Relaxed structures: amorphous SiO2/HfO2 with an oxide layer of 50% Ga and 50% Ra

Each slab has the added oxide between SiO2 below and HfO2 above. Learned potentials melted, quenched and relaxed it. DFT then relaxed only its middle, for up to 12 steps.

A slab (Ga4Hf24O106Ra4Si24), relaxed in r2SCAN:
162
Lattice="10.5 0 0 0 10.5 0 0 0 30" pbc="T T F"
O 7.506 3.908 5.42
O 5.923 6.235 5.61
O 10.264 2.8 5.698
Si 8.931 3.667 6.207
Si 6.281 4.722 6.181
O 3.517 6.931 6.239
O 1.143 0.468 6.328
O 2.437 2.69 6.334
O 4.933 3.802 6.253
O 5.306 8.948 6.252
O 4.754 1.205 6.546
O 9.44 5.187 6.516
Si 5.055 7.336 6.476
Si 0.943 2.064 6.613
O 1.452 8.335 6.734
Si 3.985 2.627 6.883
O 1.377 5.684 7.059
Si 2.263 7.018 7.242
Si 4.836 10.209 7.21
Si 1.723 9.815 7.313
O 8.547 2.899 7.589
O 3.308 9.922 7.638
O 6.855 5.044 7.671
Si 10.419 5.594 7.738
O 5.298 7.05 8.063
O 0.447 2.175 8.183
O 3.798 2.827 8.487
O 10.167 6.987 8.514
O 5.816 10.239 8.516
Si 6.586 6.3 8.655
O 7.691 7.498 8.72
O 1.031 9.946 8.735
Si 9.658 3 8.768
O 2.628 7.058 8.823
O 10.247 4.505 8.92
Si 9.035 7.425 9.581
Si 3.486 3.15 9.985
O 9.468 8.899 10.046
Si 5.917 0.337 10.084
O 9.523 2.162 10.121
O 6.113 5.869 10.137
Si 0.486 9.408 10.144
O 6.707 1.756 10.315
O 1.967 3.38 10.319
Si 2.61 7.166 10.419
O 1.481 8.299 10.727
O 4.386 0.445 10.77
O 8.836 6.386 10.765
O 4.103 7.5 10.93
O 4.588 3.424 10.991
O 6.778 9.783 10.959
O 2.185 5.783 11.06
O 0.319 0.035 11.399
Si 5.358 6.551 11.425
O 8 3.953 11.457
Si 10.002 1.57 11.562
Si 1.575 4.377 11.625
Si 7.332 2.457 11.712
O 0.026 4.712 11.734
Si 9.005 5.182 11.849
O 6.368 7.572 12.165
O 8.556 1.467 12.264
O 0.636 2.391 12.293
Si 3.908 0.196 12.36
Si 6.548 9.153 12.439
O 4.957 5.481 12.509
O 2.595 9.731 12.547
O 6.241 2.564 12.859
O 2.467 4.025 12.922
O 5.171 9.879 13.011
O 3.546 1.604 13.091
Si 1.025 9.779 13.062
Hf 4.579 3.664 13.178
O 8.838 5.813 13.306
O 0.107 8.518 13.329
O 7.664 9.186 13.585
Ga 1.76 2.22 13.8
O 0.929 0.481 14.087
Hf 8.756 7.567 14.246
O 5.095 4.237 14.972
O 7.177 6.715 15.332
O 1.805 2.954 15.398
Ga 6.531 5.063 15.674
Ra 5.353 8.768 15.727
O 9.626 7.445 15.937
Ra 1.22 5.61 16.056
O 3.452 6.876 16.406
Ra 1.097 0.888 16.907
O 7.179 4.142 17.012
O 3.678 9.722 17.331
O 7.37 8.939 17.38
Ga 2.868 8.048 17.649
Hf 8.476 7.232 17.684
O 1.098 8.511 17.793
Ra 4.093 4.064 18.113
O 9.513 5.494 18.272
O 6.766 6.334 18.551
O 1.698 2.862 18.686
O 1.956 5.639 18.759
O 5.681 0.307 19.005
O 9.395 0.347 18.991
Hf 7.685 4.445 18.98
O 2.154 0.14 19.231
O 9.097 8.274 19.213
Hf 7.515 9.799 19.21
Ga 3.967 9.892 19.239
O 9.181 3.175 19.385
O 3.731 7.98 19.396
O 6.353 3.094 19.48
Hf 0.472 4.304 19.462
Hf 0.396 9.3 19.498
O 3.915 2.711 20.383
O 6.603 8.543 20.383
Hf 2.356 6.644 20.531
Hf 5.975 6.722 20.534
Hf 5.609 1.631 20.597
Hf 9.463 1.6 20.634
Hf 2.23 1.686 20.551
O 1.178 8.16 20.757
O 7.578 0.684 20.925
O 7.394 5.366 20.883
O 4.199 5.742 20.912
O 4.047 0.215 21.017
O 0.597 2.828 20.965
O 0.794 5.42 21.042
O 0.467 0.278 21.065
O 2.341 1.468 22.695
O 5.842 1.472 22.695
O 9.342 1.467 22.697
O 2.34 6.715 22.679
O 5.837 6.72 22.679
O 9.344 6.716 22.683
O 2.341 4.186 22.88
O 5.842 4.191 22.882
O 9.345 4.186 22.878
O 2.34 9.441 22.887
O 5.842 9.444 22.89
O 9.34 9.44 22.886
Hf 0.591 0.055 23.178
Hf 4.091 0.055 23.177
Hf 7.592 0.056 23.18
Hf 0.593 5.303 23.161
Hf 4.091 5.302 23.161
Hf 7.594 5.302 23.159
Hf 2.341 2.718 24.278
Hf 5.843 2.72 24.277
Hf 9.344 2.72 24.277
Hf 2.34 7.961 24.268
Hf 5.84 7.962 24.268
Hf 9.341 7.964 24.27
O 0.594 6.666 24.638
O 4.089 6.665 24.637
O 7.589 6.668 24.632
O 0.594 1.421 24.654
O 4.092 1.42 24.653
O 7.592 1.423 24.654
O 0.591 3.865 24.696
O 4.09 3.863 24.694
O 7.595 3.865 24.692
O 0.589 9.108 24.7
O 4.089 9.106 24.698
O 7.592 9.108 24.701

A slab (Ga4Hf24O106Ra4Si24), relaxed in r2SCAN:
162
Lattice="10.5 0 0 0 10.5 0 0 0 29" pbc="T T F"
O 0.204 5.249 5.023
O 2.096 7.242 5.156
O 9.776 2.42 5.278
O 7.091 1.838 5.423
O 10 7.893 5.379
O 7.37 8.236 5.361
O 4.869 7.239 5.492
O 8.949 10.359 5.487
Si 0.604 6.722 5.644
Si 8.625 1.405 5.91
Si 10.411 3.842 5.86
O 4.255 3.054 6.028
Si 3.409 7.758 6.001
Si 8.78 8.806 5.96
O 3.461 9.398 6.026
Si 6.324 7.329 6.214
Si 5.748 2.313 6.311
O 1.421 3.504 6.443
O 7.015 5.874 6.403
O 5.224 0.851 6.832
O 9.135 4.276 6.773
Si 2.862 2.906 6.95
O 2.651 1.291 7.019
Si 3.783 0.12 7.057
O 6.499 3.457 7.183
Si 7.624 4.631 7.227
O 0.657 6.54 7.261
O 3.221 7.095 7.479
O 8.755 1.414 7.553
O 8.639 8.682 7.608
O 6.136 8.044 7.677
Si 1.826 6.92 8.302
O 3.176 3.6 8.408
O 3.758 9.966 8.518
Si 7.291 8.768 8.568
O 7.843 4.937 8.791
O 7.026 10.352 8.815
Si 8.208 0.966 8.994
O 1.609 8.343 9.007
O 2.097 5.768 9.376
Si 2.67 9.426 9.602
O 9.454 0.235 9.71
O 7.656 2.313 9.71
Si 2.513 4.251 9.731
Si 7.746 3.904 10.041
O 1.673 0.102 10.07
O 1.158 3.507 10.236
O 7.338 8.323 10.166
Si 0.19 0.023 10.732
O 6.409 4.348 10.831
O 4.785 6.452 10.835
O 3.51 8.801 10.839
O 3.673 4.137 10.871
O 9.091 4.134 10.877
Si 0.135 4.154 11.34
Si 5.005 4.926 11.327
O 0.001 9.073 11.471
O 0.694 5.628 11.711
Si 4.274 7.703 11.739
Si 7.081 8.934 11.674
O 0.114 1.234 11.76
O 7.017 0.065 11.89
O 5.679 8.363 12.301
O 5.978 2.42 12.729
O 8.245 8.45 12.71
O 0.132 3.549 12.853
Si 9.877 8.731 12.945
O 5.115 4.973 12.995
O 3.353 7.182 12.969
Si 6.738 1.073 13.159
Hf 10.113 1.613 13.594
Hf 0.794 5.575 13.696
O 10.386 7.384 13.662
O 10.144 10.058 13.842
O 8.116 1.76 13.86
Ga 6.251 3.791 13.922
Ga 3.81 5.792 14.118
O 2.477 4.509 14.264
O 6.149 0.378 14.504
O 7.669 4.86 14.47
O 0.877 1.864 15.049
O 10.319 4.473 15.124
Ra 6.895 7.933 15.364
O 5.615 3.07 15.525
O 4.577 6.429 15.596
O 1.636 6.535 15.6
Si 8.761 4.561 15.652
Ra 2.025 10.007 15.741
Hf 7.107 1.597 15.982
Hf 1.71 3.421 16.023
O 8.292 0.116 16.166
O 8.383 3.166 16.39
O 10.06 8.514 16.417
O 3.024 2.003 16.634
O 8.936 5.872 16.637
Ga 0.085 6.807 16.615
O 3.183 4.503 17.108
Hf 3.224 6.664 17.129
Hf 4.631 3.006 17.34
O 3.768 8.501 17.323
Hf 9.239 9.784 17.61
O 6.09 1.412 17.784
O 0.796 3.93 17.782
O 0.555 0.223 17.925
O 7.554 8.494 17.911
O 6.017 4.358 18.087
O 1.289 7.103 18.062
O 8.83 1.173 19.093
O 3.781 5.979 19.115
Ra 8.809 4.132 19.181
Hf 2.099 4.287 19.24
O 3.862 3.269 19.341
Ga 7.011 1.103 19.537
O 9.292 6.703 19.555
Hf 7.763 7.968 19.748
O 9.492 9.218 19.657
Ra 4.086 9.28 19.741
Hf 0.23 0.768 19.785
Hf 5.255 4.761 19.797
Hf 0.47 7.676 19.826
O 1.197 2.575 20.159
O 6.748 9.818 20.24
O 6.65 2.718 20.325
O 6.642 6.258 20.27
O 1.426 9.593 20.318
O 1.383 5.918 20.357
O 0.036 0.881 21.96
O 5.285 0.88 21.961
O 0.036 4.38 21.958
O 5.285 4.381 21.963
O 0.034 7.886 21.959
O 5.285 7.88 21.959
O 2.564 0.885 22.155
O 7.814 0.878 22.16
O 2.564 4.384 22.157
O 7.812 4.377 22.157
O 2.563 7.886 22.152
O 7.813 7.882 22.158
Hf 1.449 2.634 22.443
Hf 6.698 2.627 22.446
Hf 1.449 6.135 22.44
Hf 6.699 6.129 22.445
Hf 1.446 9.635 22.441
Hf 6.699 9.63 22.446
Hf 4.033 0.881 23.546
Hf 9.286 0.879 23.548
Hf 4.035 4.382 23.548
Hf 9.286 4.379 23.544
Hf 4.033 7.883 23.543
Hf 9.285 7.882 23.546
O 0.081 2.633 23.916
O 5.33 2.63 23.92
O 0.082 6.134 23.913
O 5.331 6.134 23.919
O 0.077 9.635 23.916
O 5.324 9.63 23.914
O 2.888 2.634 23.972
O 8.139 2.631 23.973
O 2.889 6.135 23.967
O 8.141 6.129 23.968
O 2.882 9.634 23.971
O 8.134 9.631 23.979

A slab (Ga4Hf24O106Ra4Si24), relaxed in r2SCAN:
162
Lattice="10.5 0 0 0 10.5 0 0 0 29" pbc="T T F"
O 7.592 0.254 5.107
O 5.003 0.852 5.098
O 8.409 8.034 5.113
O 10.147 10.115 5.333
O 2.281 0.068 5.384
O 4.732 4.597 5.548
O 7.334 5.437 5.485
Si 8.635 9.6 5.635
O 6.743 2.852 5.653
Si 6.46 1.243 5.768
O 2.041 4.934 5.821
Si 3.574 0.929 5.896
O 3.147 2.494 5.851
O 9.927 5.965 5.918
Si 8.407 6.592 5.943
Si 6.264 4.363 6.103
Si 3.355 4.049 6.236
Si 0.918 10.482 6.282
Si 0.693 5.272 6.689
O 0.814 1.424 7.005
O 8.428 9.501 7.244
O 3.861 0.274 7.372
O 6.341 0.931 7.36
O 0.218 3.897 7.354
O 7.872 6.981 7.435
O 0.94 9.397 7.486
O 5.873 8.886 7.551
O 6.105 4.55 7.735
O 3.555 4.084 7.862
O 1.153 6.205 7.916
Si 7.405 8.448 7.94
Si 5.293 10.36 8.013
Si 0.314 2.493 8.095
O 9.287 2.164 8.488
Si 4.897 4.13 8.775
Si 0.404 9.237 9.036
O 10.07 7.84 9.084
Si 0.201 6.371 9.207
O 1.291 2.57 9.377
O 5.366 2.708 9.358
O 5.31 0.152 9.619
O 7.481 8.582 9.552
O 9.969 10.416 9.591
O 9.637 5.298 9.768
Si 9.184 1.322 9.873
O 4.559 5.145 9.953
O 7.622 1.197 10.157
Si 6.033 1.504 10.202
O 1.577 8.943 10.157
O 1.392 6.303 10.343
O 3.681 7.549 10.735
Si 1.115 2.333 11.011
O 6.106 6.887 10.995
Si 2.111 7.676 10.991
Si 7.315 7.93 11.022
O 9.954 2.104 11.083
Si 4.648 6.277 11.087
O 7.645 4.436 11.318
Si 8.909 5.423 11.274
O 8.588 7.013 11.401
O 1.932 1.12 11.576
O 5.844 1.971 11.75
O 1.702 3.674 11.821
Ga 1.197 5.388 12.066
O 7.092 9.015 12.198
Ga 7.081 3.162 12.421
O 9.961 5.154 12.469
O 4.198 5.652 12.502
O 1.713 7.212 12.515
Ra 3.623 1.792 13.256
Si 6.309 8.849 13.646
O 4.997 9.733 13.751
O 7.934 2.572 13.905
O 5.885 4.001 13.947
O 6.099 7.272 13.977
Ga 5.151 5.732 14.079
Ra 2.912 8.448 14.762
O 7.429 9.37 14.816
O 0.094 9.586 14.921
Si 6.824 3.051 14.989
Ga 9.11 8.677 15.207
O 5.932 1.791 15.535
O 4.026 6.011 15.528
O 2.378 1.076 15.745
O 7.405 4.006 16.14
O 9.069 7.194 16.159
O 3.54 3.597 16.307
O 8.809 0.788 16.534
Hf 0.756 0.077 16.567
Ra 10.416 4.249 16.587
Hf 6.848 10.467 16.606
Hf 4.032 1.664 16.792
Si 3.725 5.103 16.876
O 4.875 10.315 16.888
O 1.929 9.18 17.02
O 2.34 5.541 17.621
O 7.291 8.843 17.806
O 0.559 1.815 17.936
O 5.497 2.644 17.975
O 4.939 5.325 17.959
Hf 6.94 4.064 18.115
Hf 8.707 7.27 18.175
O 10.041 9.71 18.21
O 10.274 6.088 18.422
O 7.092 0.721 18.487
Hf 9.075 1.23 18.478
O 8.627 3.165 18.548
O 7.312 5.961 18.636
O 3.336 1.522 18.706
Ra 3.478 9.127 19.012
Hf 1.532 5.843 19.503
Hf 1.701 2.298 19.702
O 0.774 4.007 19.819
Hf 6.955 9.563 19.814
Hf 5.026 2.285 19.879
Hf 5.378 5.991 19.906
O 1.096 7.743 19.926
O 5.831 7.89 19.961
O 6.129 4.001 20.075
O 3.48 6.629 20.051
O 8.704 8.051 20.117
Hf 0.007 9.308 20.111
O 1.103 0.461 20.213
O 8.736 0.241 20.341
O 5.32 0.324 20.335
O 3.427 3.542 20.312
O 1.981 2.18 21.933
O 7.229 2.184 21.944
O 1.978 5.684 21.937
O 1.976 9.175 21.933
O 7.224 9.179 21.946
O 7.225 5.686 21.95
O 4.509 2.179 22.134
O 9.757 2.181 22.138
O 4.508 5.68 22.131
O 9.754 5.681 22.138
O 4.505 9.177 22.139
O 9.752 9.177 22.142
Hf 3.396 0.428 22.416
Hf 8.644 0.429 22.428
Hf 3.394 3.929 22.416
Hf 8.642 3.93 22.431
Hf 3.391 7.428 22.419
Hf 8.638 7.429 22.433
Hf 0.734 2.177 23.521
Hf 5.979 2.178 23.528
Hf 0.729 5.678 23.524
Hf 5.973 5.678 23.531
Hf 0.732 9.175 23.523
Hf 5.978 9.177 23.531
O 2.027 0.426 23.887
O 7.274 0.431 23.899
O 2.027 3.925 23.89
O 4.831 3.931 23.948
O 7.274 3.926 23.905
O 2.027 7.431 23.897
O 7.274 7.433 23.911
O 4.832 0.43 23.95
O 10.087 0.429 23.951
O 10.086 3.931 23.952
O 4.83 7.425 23.95
O 10.085 7.426 23.955

A slab (Ga4Hf24O106Ra4Si24), relaxed in r2SCAN:
162
Lattice="10.5 0 0 0 10.5 0 0 0 29" pbc="T T F"
O 1.678 7.81 5.014
O 2.26 10.498 5.247
O 1.025 2.388 5.457
O 1.518 5.007 5.512
O 9.948 6.637 5.479
O 4.038 8.484 5.666
O 7.526 5.428 5.785
Si 1.042 6.544 5.796
Si 2.509 8.99 5.772
Si 2.102 1.363 6.122
O 3.497 2.172 6.112
O 5.216 6.1 6.147
O 5.747 3.474 6.187
Si 0.705 3.779 6.232
O 9.637 4.157 6.205
O 5.687 0.768 6.272
Si 9.001 5.64 6.334
Si 6.244 4.941 6.633
Si 4.978 2.168 6.727
Si 4.938 7.596 6.675
O 6.199 8.6 6.947
O 2.074 9.091 7.325
O 1.365 6.654 7.395
Si 6.011 10.142 7.413
O 1.629 1.094 7.671
O 0.963 3.523 7.834
O 8.922 6.267 7.826
O 4.189 7.248 8.043
O 7.383 0.137 8.081
O 9.574 1.588 8.13
O 6.573 4.87 8.24
Si 1.471 7.997 8.32
O 4.911 2.234 8.37
O 4.709 10.22 8.439
Si 0.591 2.062 8.474
O 10.448 8.305 8.747
Si 8.236 1.189 8.949
O 7.403 2.52 9.073
Si 9.283 7.232 9.127
Si 4.607 0.992 9.434
Si 6.79 3.912 9.526
Si 3.852 7.321 9.625
O 2.273 7.749 9.674
O 8.211 8.28 9.821
O 0.903 2.25 10.066
O 8.828 0.435 10.236
O 3.956 5.83 10.195
O 3.348 0.739 10.412
O 5.427 3.712 10.384
O 7.961 4.508 10.435
O 9.746 6.308 10.386
O 5.872 0.918 10.469
O 4.535 8.393 10.585
Si 8.657 9.455 10.881
Si 4.26 4.552 11.12
O 2.768 3.852 11.313
Si 9.169 5.104 11.319
Ga 3.451 9.654 11.342
Si 1.259 3.109 11.408
O 0.034 4.223 11.591
O 9.99 9.103 11.7
Si 6.256 0.439 11.933
O 7.415 9.797 11.88
O 2.121 9.031 12.351
O 4.903 5.033 12.531
O 5.074 9.95 12.647
O 8.383 5.4 12.724
O 6.438 7.521 12.695
O 1.308 2.265 12.768
O 6.574 1.636 12.93
Si 0.596 9.047 12.919
Ga 6.555 5.75 13.055
Ra 2.33 6.047 13.524
Si 5.967 8.768 13.52
O 0.367 7.75 13.841
O 0.341 10.308 13.924
Ga 0.334 1.609 14.131
O 9.077 2.062 14.272
Ga 7.551 1.142 14.377
O 7.032 9.701 14.427
O 5.026 8.332 14.797
O 6.441 5.633 14.895
O 1.061 4.355 15.006
Ra 8.876 4.427 15.462
O 3.373 6.293 15.935
O 0.712 1.977 16.028
Ra 9.745 8.979 15.969
O 3.996 0.313 16.135
O 6.944 1.12 16.1
Hf 5.223 6.583 16.106
O 3.202 3.006 16.227
Si 1.647 3.406 16.164
Hf 5.686 9.944 16.16
O 6.184 8.166 17.157
Hf 3.929 1.757 17.585
O 1.268 3.936 17.692
O 5.624 2.913 17.78
O 8.944 2.883 17.827
O 8.947 0.347 17.937
O 8.724 5.527 17.9
O 5.68 5.71 17.909
O 1.154 9.245 17.882
Ra 1.861 6.789 18.033
O 5.637 0.237 18.074
Hf 0.057 1.626 18.149
O 2.06 1.247 18.342
Hf 7.236 1.742 18.27
O 9.053 8.083 18.357
Hf 7.378 6.911 18.5
O 3.586 8.53 19.183
O 3.689 3.032 19.33
Hf 5.352 4.3 19.406
Hf 2.076 9.99 19.419
Hf 9.014 4.29 19.468
Hf 5.267 9.461 19.606
Hf 8.789 9.605 19.57
O 7.202 3.188 19.689
Hf 1.907 3.909 19.709
O 0.141 2.837 19.774
O 7.003 8.41 19.815
O 0.13 0.175 19.95
O 3.849 0.421 20.033
O 7.267 0.467 19.972
O 0.298 5.424 19.988
O 3.565 5.428 19.962
O 7.242 5.649 20.053
O 1.948 9.656 21.649
O 5.445 9.659 21.65
O 8.948 9.661 21.648
O 1.946 4.406 21.66
O 5.448 4.406 21.661
O 8.948 4.408 21.663
O 1.947 1.682 21.844
O 5.447 1.683 21.847
O 8.947 1.687 21.845
O 8.948 6.933 21.843
O 1.948 6.93 21.855
O 5.448 6.931 21.853
Hf 0.197 0.568 22.131
Hf 3.696 0.566 22.129
Hf 7.197 0.569 22.13
Hf 0.197 5.816 22.144
Hf 3.697 5.816 22.145
Hf 7.198 5.815 22.145
Hf 1.947 3.148 23.239
Hf 5.447 3.148 23.241
Hf 8.948 3.149 23.243
Hf 1.948 8.405 23.236
Hf 5.449 8.405 23.236
Hf 8.948 8.403 23.23
O 0.198 4.442 23.616
O 3.696 4.441 23.614
O 7.196 4.441 23.618
O 0.196 9.694 23.602
O 3.695 9.695 23.603
O 7.194 9.694 23.599
O 0.197 1.999 23.662
O 3.696 2 23.66
O 7.197 1.999 23.664
O 0.193 7.254 23.665
O 3.698 7.255 23.668
O 7.201 7.255 23.665

A slab (Ga4Hf24O106Ra4Si24), relaxed in r2SCAN:
162
Lattice="10.5 0 0 0 10.5 0 0 0 29" pbc="T T F"
O 0.426 2.668 5.024
O 3.056 2.138 5.146
O 5.72 2.302 5.089
O 8.345 2.953 5.176
O 6.562 4.777 5.654
Si 6.883 3.196 5.784
Si 4.426 1.811 5.937
Si 9.728 3.36 5.884
Si 1.737 2.535 5.979
O 10.031 4.957 6.009
O 4.343 6.039 5.979
O 3.531 8.483 6.057
O 1.696 6.511 6.158
O 4.562 0.267 6.313
Si 3.181 6.99 6.559
O 1.871 3.975 6.748
Si 5.746 5.693 6.703
Si 0.891 5.282 6.849
O 1.403 1.349 7.056
O 6.633 6.939 7.191
Si 4.098 9.515 7.18
O 4.299 2.592 7.36
O 6.863 2.815 7.379
O 9.836 2.84 7.439
O 9.449 0.381 7.913
Si 0.095 1.511 8.011
O 5.412 4.876 8.065
O 5.341 8.984 8.069
Si 5.512 3.273 8.179
O 3.284 7.019 8.193
O 7.892 8.933 8.241
O 2.936 9.624 8.331
O 0.522 5.616 8.388
Si 6.588 8.017 8.395
Si 8.671 10.065 9.095
Si 2.928 8.248 9.253
O 0.722 1.731 9.461
O 5.389 2.705 9.65
O 6.284 7.38 9.812
Si 0.685 6.007 9.94
O 1.372 7.77 9.855
O 7.802 0.549 9.989
O 9.664 9.225 10.094
O 9.747 6.452 10.485
O 5.132 5.04 10.646
O 3.24 1.358 10.721
O 3.682 8.445 10.675
Si 1.611 1.362 10.756
Si 0.502 8.919 10.876
Si 5.604 3.545 11.023
O 1.485 5.103 10.957
Si 6.02 6.322 10.982
O 1.359 10.255 10.999
O 7.101 3.21 11.437
O 7.412 5.729 11.394
Ga 7.622 1.5 11.497
Si 8.938 5.877 11.804
O 1.037 2.277 11.918
O 5.646 0.691 12
Si 4.101 1.498 12.112
O 4.574 3.054 12.176
O 5.225 7.033 12.175
Si 4.064 8.116 12.249
O 9.514 4.494 12.296
O 0.512 8.341 12.36
Ga 0.763 4.048 12.487
O 8.915 7.089 12.848
O 8.509 1.258 13.022
O 7.214 9.145 12.978
O 2.82 7.587 13.111
O 4.649 9.245 13.265
Si 6.003 10.178 13.288
O 3.343 1.097 13.42
Si 1.247 7.559 13.601
O 0.903 6.011 13.77
Si 7.963 7.946 13.821
O 1.009 3.499 14.248
Ra 0.728 0.759 14.262
O 6.848 6.911 14.39
O 6.241 0.556 14.613
Ga 7.731 1.831 14.589
O 6.927 3.459 14.911
O 8.933 8.516 14.948
O 1.101 8.294 15.029
Ga 1.176 4.969 15.314
Ra 4.229 2.493 15.582
Hf 7.131 5.33 15.551
O 9.11 1.576 15.765
Ra 3.888 8.077 15.927
O 2.688 4.632 16.24
O 8.74 6.039 16.383
O 2.903 0.287 16.458
Hf 9.994 7.87 16.545
O 5.662 5.918 16.624
O 0.658 6.029 16.878
O 8.887 9.442 17.347
Hf 9.08 0.879 17.592
O 0.935 8.796 17.815
O 7.261 1.554 17.965
O 0.546 1.108 18.07
O 7.343 4.409 18.121
O 3.64 6.413 18.127
O 0.349 3.847 18.206
O 4.037 3.819 18.238
Hf 2.158 5.056 18.189
Hf 2.223 10.376 18.197
Hf 9.273 5.154 18.306
O 3.966 9.144 18.476
Hf 5.424 5.375 18.551
O 9.406 7.084 18.68
Ra 6.932 9.178 19.103
O 2.473 1.423 19.578
O 9.163 1.821 19.614
Hf 7.33 2.741 19.605
O 1.679 6.645 19.615
Hf 0.591 2.484 19.683
O 5.451 6.981 19.73
Hf 3.492 7.7 19.726
Hf 0.248 8.217 19.73
Hf 4.056 2.614 19.863
O 5.659 1.501 19.956
O 2.15 3.962 20.109
O 9.025 4.367 20.147
O 5.662 4.116 20.207
O 2.031 9.268 20.193
O 9.29 9.456 20.236
O 0.362 2.958 21.84
O 3.864 2.958 21.836
O 7.372 2.956 21.84
O 0.362 8.209 21.829
O 3.863 8.21 21.83
O 7.367 8.205 21.832
O 0.362 0.236 22.023
O 3.866 0.236 22.026
O 7.365 0.233 22.021
O 0.36 5.483 22.032
O 3.862 5.482 22.033
O 7.365 5.482 22.032
Hf 2.11 4.369 22.322
Hf 5.613 4.37 22.323
Hf 9.112 4.365 22.326
Hf 2.112 9.622 22.31
Hf 5.614 9.619 22.313
Hf 9.113 9.616 22.309
Hf 0.362 1.701 23.419
Hf 3.865 1.705 23.418
Hf 7.366 1.698 23.419
Hf 0.361 6.957 23.415
Hf 3.86 6.958 23.416
Hf 7.363 6.955 23.418
O 9.111 0.549 23.839
O 2.113 0.554 23.838
O 5.617 0.554 23.842
O 2.115 2.995 23.793
O 5.612 2.996 23.793
O 9.114 2.993 23.801
O 2.11 5.808 23.846
O 5.612 5.81 23.845
O 9.11 5.806 23.849
O 2.109 8.249 23.782
O 9.113 8.248 23.788
O 5.609 8.25 23.788

A slab (Ga4Hf24O106Ra4Si24), relaxed in r2SCAN:
162
Lattice="10.5 0 0 0 10.5 0 0 0 30" pbc="T T F"
O 8.34 2.939 5.471
O 9.342 5.638 5.71
O 2.795 9.296 5.901
O 0.24 7.899 6.034
O 4.373 0.968 6.059
O 0.444 3.66 6.069
Si 9.357 4.074 6.157
O 2.63 5.498 6.175
O 7.881 7.636 6.431
O 5.598 9.187 6.481
O 5.832 3.13 6.599
Si 9.432 7.019 6.578
Si 4.148 9.952 6.606
O 2.979 3.093 6.675
Si 1.805 4.212 6.8
O 5.072 6.774 6.768
Si 1.552 8.604 6.774
Si 4.413 2.364 6.907
Si 7.42 2.819 6.879
Si 6.339 7.835 7.045
Si 3.541 6.37 7.223
O 8.438 3.956 7.555
O 2.469 7.542 7.638
O 0.802 9.751 7.637
O 7.462 1.465 7.812
O 9.897 6.681 8.118
O 3.784 10.035 8.199
O 1.189 4.68 8.257
O 4.423 2.023 8.495
O 3.766 5.393 8.498
O 6.7 7.83 8.623
Si 0.62 0.262 8.876
O 9.77 1.144 8.863
O 1.883 1.278 8.877
Si 3.447 0.871 9.06
Si 0.252 5.694 9.118
Si 8.202 1.289 9.267
O 5.724 5.58 9.854
O 1.145 6.857 9.869
Si 4.147 5.276 10.042
Si 6.541 6.952 10.02
O 7.76 2.56 10.145
O 0.705 9.816 10.175
O 8.032 0.006 10.339
O 10.025 4.911 10.327
O 8.002 6.41 10.388
O 3.983 0.71 10.554
O 4.001 3.844 10.742
O 3.254 8.757 10.78
Si 2.205 7.481 10.909
O 3.282 6.278 11.003
O 5.812 7.601 11.332
Si 8.892 5.473 11.351
Si 3.635 10.093 11.644
Si 7.497 2.758 11.732
Si 0.874 9.715 11.781
Si 8.47 10.404 11.936
O 8.297 4.135 12.102
O 1.227 8.142 12.087
O 5.982 2.881 12.17
O 2.162 0.102 12.273
Si 4.62 3.762 12.262
O 10.048 10.4 12.336
O 8.031 1.396 12.521
O 9.332 6.529 12.496
O 5.068 5.27 12.669
O 8.03 9.013 12.658
Si 5.472 6.837 12.796
O 4.645 10.29 12.864
O 3.576 3.03 13.196
Si 8.357 7.538 13.373
O 6.92 6.828 13.518
O 4.4 7.632 13.688
Hf 2.827 1.441 14.148
O 0.995 1.451 14.54
Ga 4.571 9.293 14.471
O 9.015 7.532 14.833
O 2.986 10.065 14.987
Ra 9.2 2.302 15.209
O 5.725 9.434 15.841
O 7.279 5.077 15.988
O 0.384 9.362 16.007
O 3.056 2.012 16.063
O 3.472 5.113 16.073
Ga 8.726 6.153 16.056
Ra 1.711 6.904 16.194
O 6.119 2.051 16.525
O 10.113 5.023 16.477
Hf 1.6 0.347 16.563
O 8.223 0.095 16.823
Ga 9.401 9.206 16.983
Ga 6.818 3.685 17.076
Hf 6.281 0.254 17.273
Hf 3.482 3.621 17.259
O 0.151 1.448 17.373
O 8.766 7.493 17.422
Ra 5.431 6.956 17.47
O 8.403 2.994 17.891
O 2.531 9.828 17.897
O 5.341 4.263 17.983
O 1.744 4.045 18.333
Hf 10.107 4.37 18.445
O 3.119 6.681 18.503
O 5.124 9.744 18.673
O 9.857 9.699 18.768
Hf 9.192 1.265 18.856
O 3.538 2.256 18.926
O 7.163 0.655 19.236
O 8.382 5.207 19.309
O 0.312 6.113 19.326
Hf 8.756 7.104 19.444
O 10.438 2.854 19.704
O 7.044 8.039 19.722
Hf 3.264 9.865 19.744
Hf 2.082 2.788 20.061
Hf 2.194 6.351 20.082
Ra 6.021 3.004 20.174
O 1.708 0.688 20.275
O 1.797 8.396 20.254
Hf 6.096 9.608 20.514
Hf 0.281 9.713 20.566
O 3.132 4.508 20.714
O 4.543 0.668 20.837
O 9.413 0.761 20.821
O 4.403 8.375 20.758
O 9.587 8.08 20.929
O 2.536 2.74 22.45
O 7.787 2.74 22.44
O 7.788 6.24 22.44
O 7.787 9.741 22.441
O 2.537 6.239 22.451
O 2.536 9.742 22.451
O 5.061 2.736 22.645
O 10.314 2.737 22.64
O 5.062 6.235 22.644
O 10.315 6.237 22.639
O 5.061 9.736 22.645
O 10.313 9.736 22.642
Hf 3.948 0.987 22.937
Hf 9.201 0.986 22.925
Hf 3.948 4.486 22.937
Hf 9.2 4.487 22.925
Hf 3.95 7.986 22.936
Hf 9.201 7.986 22.925
Hf 1.283 2.735 24.033
Hf 6.538 2.735 24.027
Hf 1.283 6.236 24.032
Hf 6.537 6.235 24.026
Hf 1.284 9.735 24.033
Hf 6.538 9.735 24.027
O 2.578 0.989 24.41
O 7.831 0.988 24.397
O 2.578 4.486 24.409
O 7.83 4.488 24.395
O 2.578 7.988 24.407
O 7.83 7.987 24.395
O 0.137 0.986 24.453
O 5.391 0.985 24.458
O 0.136 4.487 24.454
O 5.39 4.486 24.458
O 0.136 7.985 24.455
O 5.39 7.985 24.458
